Relaxed surfaces of Sb8Te9 (R-3m)

Miller indices refer to the conventional cell with roughly a = 4.3 Å, c = 102.7 Å. A slab's termination, or an adsorbate's site, needn't be the most stable one. Unless it was free, the lattice is the bulk crystal's, which may come from another functional.

A (0001) slab with Sb6Te9 beyond the crystal's formula (Sb14Te18), relaxed in r2SCAN+rVV10:
32
Lattice="4.2934 0 0 -2.1467 3.7182 0 0 0 76.84" pbc="T T F"
Te 0 0 7.123
Sb 2.147 1.239 8.804
Te 0 2.479 10.783
Sb 0 0 12.757
Te 2.147 1.239 14.456
Te 0 2.479 17.409
Sb 0 0 19.101
Te 2.147 1.239 21.08
Sb 0 2.479 23.052
Te 0 0 24.748
Te 2.147 1.239 27.702
Sb 0 2.479 29.389
Te 0 0 31.37
Sb 2.147 1.239 33.334
Te 0 2.479 35.038
Sb 0 0 37.654
Sb 2.147 1.239 39.186
Te 0 2.479 41.802
Sb 0 0 43.506
Te 2.147 1.239 45.47
Sb 0 2.479 47.451
Te 0 0 49.138
Te 2.147 1.239 52.092
Sb 0 2.479 53.788
Te 0 0 55.76
Sb 2.147 1.239 57.739
Te 0 2.479 59.431
Te 0 0 62.384
Sb 2.147 1.239 64.083
Te 0 2.479 66.057
Sb 0 0 68.036
Te 2.147 1.239 69.717

A (0001) slab with Sb2Te3 beyond the crystal's formula (Sb10Te12), relaxed in r2SCAN+rVV10:
22
Lattice="4.2934 0 0 -2.1467 3.7182 0 0 0 56.2588" pbc="T T F"
Te 0 0 7.137
Sb 2.147 1.239 8.817
Te 0 2.479 10.796
Sb 0 0 12.767
Te 2.147 1.239 14.466
Te 0 2.479 17.417
Sb 0 0 19.104
Te 2.147 1.239 21.084
Sb 0 2.479 23.047
Te 0 0 24.752
Sb 2.147 1.239 27.363
Sb 0 2.479 28.896
Te 0 0 31.507
Sb 2.147 1.239 33.212
Te 0 2.479 35.174
Sb 0 0 37.155
Te 2.147 1.239 38.841
Te 0 2.479 41.792
Sb 0 0 43.492
Te 2.147 1.239 45.462
Sb 0 2.479 47.442
Te 0 0 49.121

A (0001) slab with Sb6Te6 beyond the crystal's formula (Sb14Te15), relaxed in r2SCAN+rVV10:
29
Lattice="4.2934 0 0 -2.1467 3.7182 0 0 0 70.3235" pbc="T T F"
Te 0 0 7.128
Sb 2.147 1.239 8.801
Te 0 2.479 10.784
Sb 0 0 12.747
Te 2.147 1.239 14.453
Sb 0 2.479 17.061
Sb 0 0 18.594
Te 2.147 1.239 21.205
Sb 0 2.479 22.908
Te 0 0 24.872
Sb 2.147 1.239 26.85
Te 0 2.479 28.538
Te 0 0 31.496
Sb 2.147 1.239 33.189
Te 0 2.479 35.162
Sb 0 0 37.134
Te 2.147 1.239 38.828
Te 0 2.479 41.786
Sb 0 0 43.473
Te 2.147 1.239 45.451
Sb 0 2.479 47.416
Te 0 0 49.119
Sb 2.147 1.239 51.73
Sb 0 2.479 53.263
Te 0 0 55.87
Sb 2.147 1.239 57.577
Te 0 2.479 59.54
Sb 0 0 61.522
Te 2.147 1.239 63.195
